Relaxed surfaces of Ni3N (P6322)

Miller indices refer to the conventional cell with roughly a = 4.6 Å, c = 4.3 Å. A slab's termination, or an adsorbate's site, needn't be the most stable one. Unless it was free, the lattice is the bulk crystal's, which may come from another functional.

A (11-21) slab (16 N and 48 Ni atoms), relaxed in RPBE:
64
Lattice="8.0671 0 0 0 9.8485 0 0 0 22.1876" pbc="T T F"
N 5.394 8.935 7.191
Ni 5.395 0.722 7.864
N 6.706 2.088 7.933
N 2.608 6.944 7.904
Ni 8.006 0.777 7.968
Ni 1.328 5.641 7.985
Ni 3.905 5.627 7.965
Ni 2.832 0.812 8.055
Ni 6.907 5.67 8.058
Ni 3.98 8.295 8.061
Ni 5.404 3.366 8.185
Ni 1.366 8.282 8.21
Ni 6.708 8.265 8.175
Ni 2.621 3.398 8.26
Ni 8.028 3.376 8.266
N 1.379 0.151 8.93
N 5.398 5.077 8.912
Ni 1.315 1.837 9.91
Ni 4.079 1.869 9.911
Ni 6.739 1.856 9.914
Ni 0.019 6.788 9.93
Ni 2.718 6.776 9.896
Ni 5.342 6.774 9.871
N 2.682 3.158 10.06
N 6.717 8.082 10.073
Ni 1.295 4.478 10.196
Ni 4.046 4.479 10.238
Ni 0.019 9.405 10.231
Ni 2.692 9.389 10.25
Ni 5.369 9.402 10.235
Ni 6.692 4.469 10.268
N 5.419 1.245 11.094
N 1.386 6.173 11.094
Ni 0.012 2.939 11.95
Ni 2.659 2.949 11.919
Ni 6.726 7.878 11.938
Ni 5.329 2.941 11.991
Ni 1.336 7.865 11.953
Ni 4.053 7.861 11.957
N 6.716 4.26 12.128
N 2.684 9.185 12.114
Ni 1.309 0.644 12.317
Ni 4.052 0.63 12.257
Ni 6.752 0.642 12.292
Ni 0.045 5.549 12.277
Ni 2.706 5.562 12.274
Ni 5.348 5.581 12.278
N 1.364 2.341 13.275
N 5.412 7.267 13.257
Ni 3.995 4.042 13.921
Ni 6.654 4.02 13.928
Ni 1.371 4.052 14.003
Ni 2.674 9.001 14.013
Ni 5.399 8.984 13.978
Ni 2.874 1.748 14.13
Ni 6.866 6.606 14.132
Ni 8.013 8.971 14.127
Ni 5.361 1.777 14.203
Ni 7.938 1.791 14.222
Ni 3.972 6.641 14.22
N 6.641 0.474 14.283
N 2.672 5.331 14.254
Ni 1.362 6.696 14.324
N 1.36 8.331 14.996

A (11-21) slab with C added as an adsorbate (1 C, 16 N and 48 Ni atoms), relaxed in RPBE with the first 33 atoms held:
65
Lattice="8.0671 0 0 0 9.8485 0 0 0 22.1876" pbc="T T F"
N 5.394 8.935 5.941
Ni 5.395 0.722 6.614
Ni 8.006 0.777 6.718
N 6.706 2.088 6.683
Ni 1.328 5.641 6.735
Ni 3.905 5.627 6.715
N 2.608 6.944 6.654
Ni 2.832 0.812 6.805
Ni 6.907 5.67 6.808
Ni 3.98 8.295 6.811
Ni 5.404 3.366 6.935
Ni 6.708 8.265 6.925
Ni 2.621 3.398 7.01
Ni 8.028 3.376 7.016
Ni 1.366 8.282 6.96
N 1.379 0.151 7.68
N 5.398 5.077 7.662
Ni 2.718 6.776 8.646
Ni 5.342 6.774 8.621
Ni 1.315 1.837 8.66
Ni 4.079 1.869 8.661
Ni 6.739 1.856 8.664
Ni 0.019 6.788 8.68
N 2.682 3.158 8.81
N 6.717 8.082 8.823
Ni 1.295 4.478 8.946
Ni 4.046 4.479 8.988
Ni 6.692 4.469 9.018
Ni 0.019 9.405 8.981
Ni 2.692 9.389 9
Ni 5.369 9.402 8.985
N 5.419 1.245 9.844
N 1.386 6.173 9.844
Ni 2.68 2.918 10.66
Ni 0.025 2.951 10.685
Ni 5.357 2.952 10.717
Ni 1.319 7.847 10.718
Ni 4.053 7.856 10.722
Ni 6.726 7.887 10.694
N 6.737 4.269 10.88
N 2.686 9.16 10.885
Ni 1.312 0.64 11.032
Ni 4.045 0.621 11.007
Ni 6.742 0.664 11.027
Ni 2.731 5.546 11.005
Ni 0.037 5.577 11.043
Ni 5.421 5.627 11.081
N 1.365 2.287 11.995
N 5.43 7.289 12.042
Ni 4.067 3.998 12.639
Ni 1.436 3.968 12.732
Ni 6.688 4.066 12.685
Ni 2.54 8.906 12.749
Ni 5.353 9.029 12.723
Ni 7.94 9.144 12.733
Ni 2.853 1.693 12.884
Ni 5.32 1.808 12.936
N 6.597 0.541 13.025
Ni 7.91 1.851 12.956
N 2.765 5.231 12.984
Ni 1.442 6.471 13.028
Ni 3.991 6.621 12.978
Ni 6.901 6.843 13.059
C 1.291 8.263 13.968
N 0.239 7.621 14.218

A (11-21) slab with C added as an adsorbate (1 C, 16 N and 48 Ni atoms), relaxed in RPBE with the first 33 atoms held:
65
Lattice="8.0671 0 0 0 9.8485 0 0 0 22.1876" pbc="T T F"
N 5.394 8.935 5.941
Ni 5.395 0.722 6.614
Ni 8.006 0.777 6.718
N 6.706 2.088 6.683
Ni 1.328 5.641 6.735
Ni 3.905 5.627 6.715
N 2.608 6.944 6.654
Ni 2.832 0.812 6.805
Ni 6.907 5.67 6.808
Ni 3.98 8.295 6.811
Ni 5.404 3.366 6.935
Ni 6.708 8.265 6.925
Ni 2.621 3.398 7.01
Ni 8.028 3.376 7.016
Ni 1.366 8.282 6.96
N 1.379 0.151 7.68
N 5.398 5.077 7.662
Ni 2.718 6.776 8.646
Ni 5.342 6.774 8.621
Ni 1.315 1.837 8.66
Ni 4.079 1.869 8.661
Ni 6.739 1.856 8.664
Ni 0.019 6.788 8.68
N 2.682 3.158 8.81
N 6.717 8.082 8.823
Ni 1.295 4.478 8.946
Ni 4.046 4.479 8.988
Ni 6.692 4.469 9.018
Ni 0.019 9.405 8.981
Ni 2.692 9.389 9
Ni 5.369 9.402 8.985
N 5.419 1.245 9.844
N 1.386 6.173 9.844
Ni 5.335 2.94 10.747
Ni 0.023 2.952 10.702
Ni 2.652 2.96 10.677
Ni 1.339 7.857 10.717
Ni 4.043 7.865 10.69
Ni 6.736 7.893 10.687
N 6.685 4.23 10.826
N 2.682 9.189 10.864
Ni 4.054 0.628 11.014
Ni 5.39 5.604 11.046
Ni 1.316 0.65 11.068
Ni 6.756 0.663 11.051
Ni 0.021 5.56 11.068
Ni 2.697 5.571 11.055
N 1.385 2.364 12.026
N 5.385 7.32 11.963
Ni 4.046 4.006 12.663
Ni 6.704 4.06 12.729
Ni 2.642 8.972 12.768
Ni 5.426 9.001 12.754
Ni 2.88 1.75 12.878
Ni 1.355 4.11 12.866
Ni 8.045 9.036 12.852
N 6.646 0.514 13.045
Ni 5.358 1.787 12.964
Ni 7.971 1.799 12.97
N 2.825 5.308 12.986
Ni 3.994 6.682 12.983
Ni 6.865 6.725 12.97
C 7.999 5.319 13.147
Ni 1.361 6.581 13.274
N 1.331 8.32 13.756

A (11-21) slab (16 N and 48 Ni atoms), relaxed in RPBE with the first 33 atoms held:
64
Lattice="8.0671 0 0 0 9.8485 0 0 0 22.1876" pbc="T T F"
N 5.394 8.935 5.941
Ni 5.395 0.722 6.614
Ni 8.006 0.777 6.718
N 6.706 2.088 6.683
Ni 1.328 5.641 6.735
Ni 3.905 5.627 6.715
N 2.608 6.944 6.654
Ni 2.832 0.812 6.805
Ni 6.907 5.67 6.808
Ni 3.98 8.295 6.811
Ni 5.404 3.366 6.935
Ni 6.708 8.265 6.925
Ni 2.621 3.398 7.01
Ni 8.028 3.376 7.016
Ni 1.366 8.282 6.96
N 1.379 0.151 7.68
N 5.398 5.077 7.662
Ni 2.718 6.776 8.646
Ni 5.342 6.774 8.621
Ni 1.315 1.837 8.66
Ni 4.079 1.869 8.661
Ni 6.739 1.856 8.664
Ni 0.019 6.788 8.68
N 2.682 3.158 8.81
N 6.717 8.082 8.823
Ni 1.295 4.478 8.946
Ni 4.046 4.479 8.988
Ni 6.692 4.469 9.018
Ni 0.019 9.405 8.981
Ni 2.692 9.389 9
Ni 5.369 9.402 8.985
N 5.419 1.245 9.844
N 1.386 6.173 9.844
Ni 0.027 2.948 10.702
Ni 2.672 2.935 10.668
Ni 5.341 2.941 10.73
Ni 1.312 7.858 10.724
Ni 4.046 7.861 10.675
Ni 6.72 7.881 10.689
N 6.722 4.253 10.877
N 2.666 9.179 10.866
Ni 4.052 0.631 11.005
Ni 6.758 0.657 11.041
Ni 0.036 5.555 11.032
Ni 2.713 5.561 11.023
Ni 1.302 0.635 11.079
Ni 5.385 5.597 11.054
N 1.385 2.329 12.025
N 5.372 7.281 11.971
Ni 1.411 4.038 12.742
Ni 4.03 4.023 12.669
Ni 6.654 4.024 12.679
Ni 2.719 8.954 12.671
Ni 5.416 8.983 12.741
Ni 2.868 1.711 12.894
Ni 3.933 6.68 12.947
Ni 8.013 9.004 12.898
N 6.641 0.507 13.021
Ni 5.345 1.776 12.951
Ni 7.95 1.798 12.965
N 2.735 5.295 13.007
Ni 6.867 6.701 12.984
Ni 1.384 6.656 13.083
N 0.092 7.523 13.868

A (11-21) slab with CH3 added as an adsorbate (1 C, 3 H, 16 N and 48 Ni atoms), relaxed in RPBE with the first 33 atoms held:
68
Lattice="8.0671 0 0 0 9.8485 0 0 0 22.1876" pbc="T T F"
N 5.394 8.935 5.941
Ni 5.395 0.722 6.614
Ni 8.006 0.777 6.718
N 6.706 2.088 6.683
Ni 1.328 5.641 6.735
Ni 3.905 5.627 6.715
N 2.608 6.944 6.654
Ni 2.832 0.812 6.805
Ni 6.907 5.67 6.808
Ni 3.98 8.295 6.811
Ni 5.404 3.366 6.935
Ni 6.708 8.265 6.925
Ni 2.621 3.398 7.01
Ni 8.028 3.376 7.016
Ni 1.366 8.282 6.96
N 1.379 0.151 7.68
N 5.398 5.077 7.662
Ni 2.718 6.776 8.646
Ni 5.342 6.774 8.621
Ni 1.315 1.837 8.66
Ni 4.079 1.869 8.661
Ni 6.739 1.856 8.664
Ni 0.019 6.788 8.68
N 2.682 3.158 8.81
N 6.717 8.082 8.823
Ni 1.295 4.478 8.946
Ni 4.046 4.479 8.988
Ni 6.692 4.469 9.018
Ni 0.019 9.405 8.981
Ni 2.692 9.389 9
Ni 5.369 9.402 8.985
N 5.419 1.245 9.844
N 1.386 6.173 9.844
Ni 0.015 2.94 10.7
Ni 5.332 2.938 10.743
Ni 2.666 2.951 10.669
Ni 1.311 7.865 10.698
Ni 4.055 7.855 10.699
Ni 6.716 7.874 10.686
N 6.716 4.257 10.877
N 2.685 9.172 10.858
Ni 4.063 0.613 11.018
Ni 6.754 0.637 11.044
Ni 1.322 0.658 11.047
Ni 0.047 5.549 11.024
Ni 2.706 5.568 11.027
Ni 5.35 5.577 11.038
N 1.381 2.34 12.019
N 5.413 7.263 12.012
Ni 3.993 4.038 12.676
Ni 6.665 4.019 12.678
Ni 1.363 4.056 12.749
Ni 2.603 8.952 12.733
Ni 5.41 8.974 12.742
Ni 2.88 1.734 12.879
Ni 5.379 1.76 12.948
Ni 6.89 6.625 12.878
Ni 8.037 8.994 12.895
N 6.669 0.455 13.024
Ni 7.959 1.786 12.969
N 2.675 5.329 13.003
Ni 3.977 6.642 12.978
Ni 1.385 6.687 13.094
N 1.359 8.321 13.976
C 1.342 8.457 15.443
H 1.356 9.522 15.723
H 0.445 7.99 15.877
H 2.233 7.98 15.876

A (11-21) slab with CH3 added as an adsorbate (1 C, 3 H, 16 N and 48 Ni atoms), relaxed in RPBE with the first 33 atoms held:
68
Lattice="8.0671 0 0 0 9.8485 0 0 0 22.1876" pbc="T T F"
N 5.394 8.935 5.941
Ni 5.395 0.722 6.614
Ni 8.006 0.777 6.718
N 6.706 2.088 6.683
Ni 1.328 5.641 6.735
Ni 3.905 5.627 6.715
N 2.608 6.944 6.654
Ni 2.832 0.812 6.805
Ni 6.907 5.67 6.808
Ni 3.98 8.295 6.811
Ni 5.404 3.366 6.935
Ni 6.708 8.265 6.925
Ni 2.621 3.398 7.01
Ni 8.028 3.376 7.016
Ni 1.366 8.282 6.96
N 1.379 0.151 7.68
N 5.398 5.077 7.662
Ni 2.718 6.776 8.646
Ni 5.342 6.774 8.621
Ni 1.315 1.837 8.66
Ni 4.079 1.869 8.661
Ni 6.739 1.856 8.664
Ni 0.019 6.788 8.68
N 2.682 3.158 8.81
N 6.717 8.082 8.823
Ni 1.295 4.478 8.946
Ni 4.046 4.479 8.988
Ni 6.692 4.469 9.018
Ni 0.019 9.405 8.981
Ni 2.692 9.389 9
Ni 5.369 9.402 8.985
N 5.419 1.245 9.844
N 1.386 6.173 9.844
Ni 0.006 2.935 10.702
Ni 2.672 2.948 10.669
Ni 5.318 2.937 10.744
Ni 1.343 7.859 10.701
Ni 4.053 7.868 10.691
Ni 6.726 7.876 10.679
N 6.709 4.251 10.892
N 2.69 9.187 10.863
Ni 1.307 0.631 11.042
Ni 4.059 0.637 11.013
Ni 6.738 0.647 11.049
Ni 0.042 5.536 11.03
Ni 2.705 5.535 11.029
Ni 5.349 5.58 11.023
N 1.373 2.332 11.994
N 5.398 7.263 11.993
Ni 1.368 4.041 12.729
Ni 6.641 4.026 12.721
Ni 5.396 8.986 12.709
Ni 4.006 4.029 12.815
Ni 2.674 9.014 12.76
Ni 2.849 1.736 12.878
Ni 7.989 1.729 12.949
Ni 6.869 6.64 12.858
Ni 3.937 6.666 12.937
Ni 8.025 8.948 12.886
N 6.656 0.445 13.006
N 2.651 5.337 12.974
Ni 5.382 1.804 13.056
Ni 1.348 6.701 13.08
N 1.383 8.332 13.762
C 5.441 3.451 14.366
H 6.389 4.062 14.551
H 4.635 4.087 14.792
H 5.538 2.591 15.057
